Relaxed surfaces of Bi4SbS7 (Cm)

Miller indices refer to the conventional cell with roughly a = 13.4 Å, b = 4.1 Å, c = 12.1 Å, beta = 105.1°. A slab's termination, or an adsorbate's site, needn't be the most stable one. Unless it was free, the lattice is the bulk crystal's, which may come from another functional.

A (001) slab (4 Bi, 7 S and 1 Sb atoms), relaxed in RPBE with the first 7 atoms held:
12
Lattice="4.1883 0 0 -2.0941 6.8924 0 0 0 24.4002" pbc="T T F"
S 2.094 5.069 5.975
Sb 0.001 3.62 6.808
S 2.093 1.318 7.228
Bi 2.094 6.736 8.127
S 0 4.61 9.056
S 0 1.418 10.859
Bi 2.094 3.131 11.285
S -0.002 5.153 12.722
Bi -0.003 0.204 13.405
S 2.092 2.129 13.85
Bi -0.005 4.138 15.147
S 2.089 5.67 15.931

A (001) slab with H added as an adsorbate (8 Bi, 1 H, 14 S and 2 Sb atoms), relaxed in RPBE with the first 14 atoms held:
25
Lattice="2.0941 6.8924 0 -8.3766 0 0 0 0 24.4002" pbc="T T F"
S -6.282 5.069 5.975
S -2.094 5.069 5.975
Sb -4.187 3.62 6.808
Sb 0.001 3.62 6.808
S -6.283 1.318 7.228
S -2.095 1.318 7.228
Bi -6.283 6.736 8.127
Bi -2.094 6.736 8.127
S -4.188 4.61 9.056
S 0 4.61 9.056
S -4.188 1.418 10.859
S 0 1.418 10.859
Bi -6.282 3.131 11.285
Bi -2.094 3.131 11.285
S -4.174 5.372 12.476
S -0.026 5.126 12.685
Bi -8.304 0.116 13.408
Bi -4.319 0.102 13.376
S -2.039 2.177 13.828
S -6.322 2.093 13.856
Bi -0.095 4.107 15.107
Bi -4.233 4.051 15.591
S -6.328 5.69 15.961
S -2.117 5.686 15.97
H -4.227 3.61 17.406

A (001) slab with OH added as an adsorbate (8 Bi, 1 H, 1 O, 14 S and 2 Sb atoms), relaxed in RPBE with the first 14 atoms held:
26
Lattice="2.0941 6.8924 0 -8.3766 0 0 0 0 24.4002" pbc="T T F"
S -6.282 5.069 5.975
S -2.094 5.069 5.975
Sb -4.187 3.62 6.808
Sb 0.001 3.62 6.808
S -6.283 1.318 7.228
S -2.095 1.318 7.228
Bi -6.283 6.736 8.127
Bi -2.094 6.736 8.127
S -4.188 4.61 9.056
S 0 4.61 9.056
S -4.188 1.418 10.859
S 0 1.418 10.859
Bi -6.282 3.131 11.285
Bi -2.094 3.131 11.285
S -4.198 5.333 12.535
S -0.018 5.124 12.706
Bi -8.311 0.115 13.41
Bi -4.295 0.12 13.391
S -6.304 2.1 13.847
S -2.076 2.183 13.825
Bi -0.08 4.132 15.148
Bi -4.218 4.014 15.485
S -6.324 5.692 15.943
S -2.102 5.707 15.949
O -4.217 3.106 17.416
H -4.311 3.75 18.14

A (001) slab with OH added as an adsorbate (8 Bi, 1 H, 1 O, 14 S and 2 Sb atoms), relaxed in RPBE with the first 14 atoms held:
26
Lattice="2.0941 6.8924 0 -8.3766 0 0 0 0 24.4002" pbc="T T F"
S -6.282 5.069 5.975
S -2.094 5.069 5.975
Sb -4.187 3.62 6.808
Sb 0.001 3.62 6.808
S -6.283 1.318 7.228
S -2.095 1.318 7.228
Bi -6.283 6.736 8.127
Bi -2.094 6.736 8.127
S -4.188 4.61 9.056
S 0 4.61 9.056
S -4.188 1.418 10.859
S 0 1.418 10.859
Bi -6.282 3.131 11.285
Bi -2.094 3.131 11.285
S 0.031 5.339 12.808
S -4.201 5.252 12.891
Bi -4.179 0.089 13.446
S -6.259 2.291 13.846
S -2.128 2.275 13.808
Bi -0.034 0.46 14.11
Bi -4.12 4.102 15.245
Bi -0.008 4.067 15.189
O -0.255 1.647 16.04
S -2.108 5.728 16.013
S -6.219 5.434 16.218
H 0.223 1.191 16.756

A (001) slab (8 Bi, 14 S and 2 Sb atoms), relaxed in RPBE with the first 14 atoms held:
24
Lattice="2.0941 6.8924 0 -8.3766 0 0 0 0 24.4002" pbc="T T F"
S -6.282 5.069 5.975
S -2.094 5.069 5.975
Sb -4.187 3.62 6.808
Sb 0.001 3.62 6.808
S -6.283 1.318 7.228
S -2.095 1.318 7.228
Bi -6.283 6.736 8.127
Bi -2.094 6.736 8.127
S -4.188 4.61 9.056
S 0 4.61 9.056
S -4.188 1.418 10.859
S 0 1.418 10.859
Bi -6.282 3.131 11.285
Bi -2.094 3.131 11.285
S 0.017 5.14 12.725
S -4.188 5.16 12.732
Bi -4.182 0.194 13.404
Bi 0.004 0.204 13.42
S -6.267 2.114 13.853
S -2.098 2.13 13.854
Bi -4.174 4.136 15.164
Bi 0.013 4.136 15.161
S -6.274 5.665 15.939
S -2.078 5.664 15.938

A (001) slab with N added as an adsorbate (8 Bi, 1 N, 14 S and 2 Sb atoms), relaxed in RPBE with the first 14 atoms held:
25
Lattice="2.0941 6.8924 0 -8.3766 0 0 0 0 24.4002" pbc="T T F"
S -6.282 5.069 5.975
S -2.094 5.069 5.975
Sb -4.187 3.62 6.808
Sb 0.001 3.62 6.808
S -6.283 1.318 7.228
S -2.095 1.318 7.228
Bi -6.283 6.736 8.127
Bi -2.094 6.736 8.127
S -4.188 4.61 9.056
S 0 4.61 9.056
S -4.188 1.418 10.859
S 0 1.418 10.859
Bi -6.282 3.131 11.285
Bi -2.094 3.131 11.285
S 0.004 5.095 11.912
S -4.151 5.313 12.811
Bi -4.123 0.32 13.525
Bi -0.09 0.316 13.535
N -0.019 5.811 13.51
S -6.348 2.431 13.918
S -2.04 2.35 13.912
Bi -4.218 4.32 15.218
Bi 0.002 4.429 15.307
S -6.226 5.908 16.1
S -2.165 5.891 16.093

A (001) slab with N added as an adsorbate (8 Bi, 1 N, 14 S and 2 Sb atoms), relaxed in RPBE with the first 14 atoms held:
25
Lattice="2.0941 6.8924 0 -8.3766 0 0 0 0 24.4002" pbc="T T F"
S -6.282 5.069 5.975
S -2.094 5.069 5.975
Sb -4.187 3.62 6.808
Sb 0.001 3.62 6.808
S -6.283 1.318 7.228
S -2.095 1.318 7.228
Bi -6.283 6.736 8.127
Bi -2.094 6.736 8.127
S -4.188 4.61 9.056
S 0 4.61 9.056
S -4.188 1.418 10.859
S 0 1.418 10.859
Bi -6.282 3.131 11.285
Bi -2.094 3.131 11.285
S 0.016 4.779 12.799
S -4.215 5.176 12.838
Bi -2.042 6.887 13.433
Bi -0.124 0.231 13.634
S -5.878 2.204 13.825
S -2.253 2.13 13.883
N -7.303 1.905 14.642
Bi -0.056 3.816 15.249
Bi -4.126 4.221 15.302
S -6.418 5.511 15.979
S -2.257 5.97 15.966

A (001) slab with N added as an adsorbate (8 Bi, 1 N, 14 S and 2 Sb atoms), relaxed in RPBE with the first 14 atoms held:
25
Lattice="2.0941 6.8924 0 -8.3766 0 0 0 0 24.4002" pbc="T T F"
S -6.282 5.069 5.975
S -2.094 5.069 5.975
Sb -4.187 3.62 6.808
Sb 0.001 3.62 6.808
S -6.283 1.318 7.228
S -2.095 1.318 7.228
Bi -6.283 6.736 8.127
Bi -2.094 6.736 8.127
S -4.188 4.61 9.056
S 0 4.61 9.056
S -4.188 1.418 10.859
S 0 1.418 10.859
Bi -6.282 3.131 11.285
Bi -2.094 3.131 11.285
S -4.095 4.901 12.911
S -0.082 4.992 12.88
Bi -4.267 0.151 13.415
Bi -8.251 0.008 13.568
S -2.042 1.893 13.789
S -6.294 2.047 13.858
N -2.068 2.955 15.043
Bi -0.168 4.208 15.408
Bi -3.992 4.183 15.481
S -6.213 6.08 16.014
S -2.086 5.951 16.132

A (001) slab with C added as an adsorbate (8 Bi, 1 C, 14 S and 2 Sb atoms), relaxed in RPBE with the first 14 atoms held:
25
Lattice="2.0941 6.8924 0 -8.3766 0 0 0 0 24.4002" pbc="T T F"
S -6.282 5.069 5.975
S -2.094 5.069 5.975
Sb -4.187 3.62 6.808
Sb 0.001 3.62 6.808
S -6.283 1.318 7.228
S -2.095 1.318 7.228
Bi -6.283 6.736 8.127
Bi -2.094 6.736 8.127
S -4.188 4.61 9.056
S 0 4.61 9.056
S -4.188 1.418 10.859
S 0 1.418 10.859
Bi -6.282 3.131 11.285
Bi -2.094 3.131 11.285
S 0.015 5.101 11.855
S -3.878 5.323 12.899
C -0.015 5.808 13.479
Bi -0.181 0.31 13.606
Bi -4.04 0.236 13.727
S -6.336 2.766 13.936
S -1.84 2.463 13.962
Bi 0.145 4.343 15.272
Bi -4.151 4.425 15.34
S -6.129 6.03 16.136
S -2.143 5.98 16.196

A (010) slab (24 Bi, 42 S and 6 Sb atoms), relaxed in r2SCAN+rVV10 with the first 24 atoms held:
72
Lattice="11.749 0 0 3.3293 12.5928 0 0 0 24.7601" pbc="T T F"
Bi 0.008 0 11.35
S 2.708 0.584 11.35
Bi 6.944 1.403 11.35
S 5.075 3.39 11.35
Bi 10.656 3.932 11.35
S 1.622 4.331 11.35
S 7.485 6.232 11.35
S 13.371 8.266 11.35
Bi 4.348 8.65 11.35
S 9.936 9.258 11.35
Sb 8.047 10.967 11.35
S 12.35 12.011 11.35
S 11.706 1.97 13.41
Bi 2.683 2.354 13.41
S 8.272 2.961 13.41
Sb 6.383 4.671 13.41
S 10.686 5.715 13.41
Bi 1.673 6.296 13.41
S 4.372 6.88 13.41
Bi 8.609 7.699 13.41
S 6.74 9.686 13.41
Bi 12.321 10.228 13.41
S 3.287 10.628 13.41
S 9.149 12.528 13.41
Bi 0.178 0.48 6.973
S 2.801 0.691 7.012
Bi 7.107 1.239 7.138
S 1.768 4.305 7.248
S 7.614 6.127 7.25
S 12.458 12.133 7.187
S 5.123 3.415 7.259
Bi 11.066 3.486 7.263
S 13.257 8.282 7.32
Sb 8.165 10.907 7.313
S 10.004 9.267 7.383
Bi 4.043 8.839 7.617
Bi 3.139 2.486 8.783
S 8.277 2.761 8.912
Sb 6.521 4.677 8.902
Bi 12.163 10.261 8.972
S 9.164 12.539 9.023
S 6.794 9.796 9.075
S 11.744 1.881 9.181
Bi 13.335 6.277 9.218
Bi 8.65 7.605 9.174
S 4.442 6.918 9.256
S 3.26 10.598 9.317
S 10.717 5.752 9.388
S 1.596 4.302 15.443
S 12.382 12.048 15.372
S 2.777 0.622 15.504
Bi 15 12.573 15.542
Bi 6.985 1.309 15.586
S 13.408 8.177 15.579
S 5.129 3.5 15.685
S 7.499 6.243 15.738
Bi 10.498 3.964 15.788
S 9.941 9.058 15.848
Sb 8.186 10.973 15.858
Bi 4.804 8.783 15.977
Bi 2.378 2.542 17.143
S 11.592 1.986 17.44
S 8.34 2.971 17.378
Sb 6.501 4.611 17.447
S 6.788 9.711 17.501
Bi 12.73 9.782 17.497
S 3.433 10.602 17.512
S 9.279 12.423 17.511
S 10.793 5.836 17.573
Bi 8.771 7.536 17.622
S 4.465 6.987 17.748
Bi 1.842 6.776 17.787
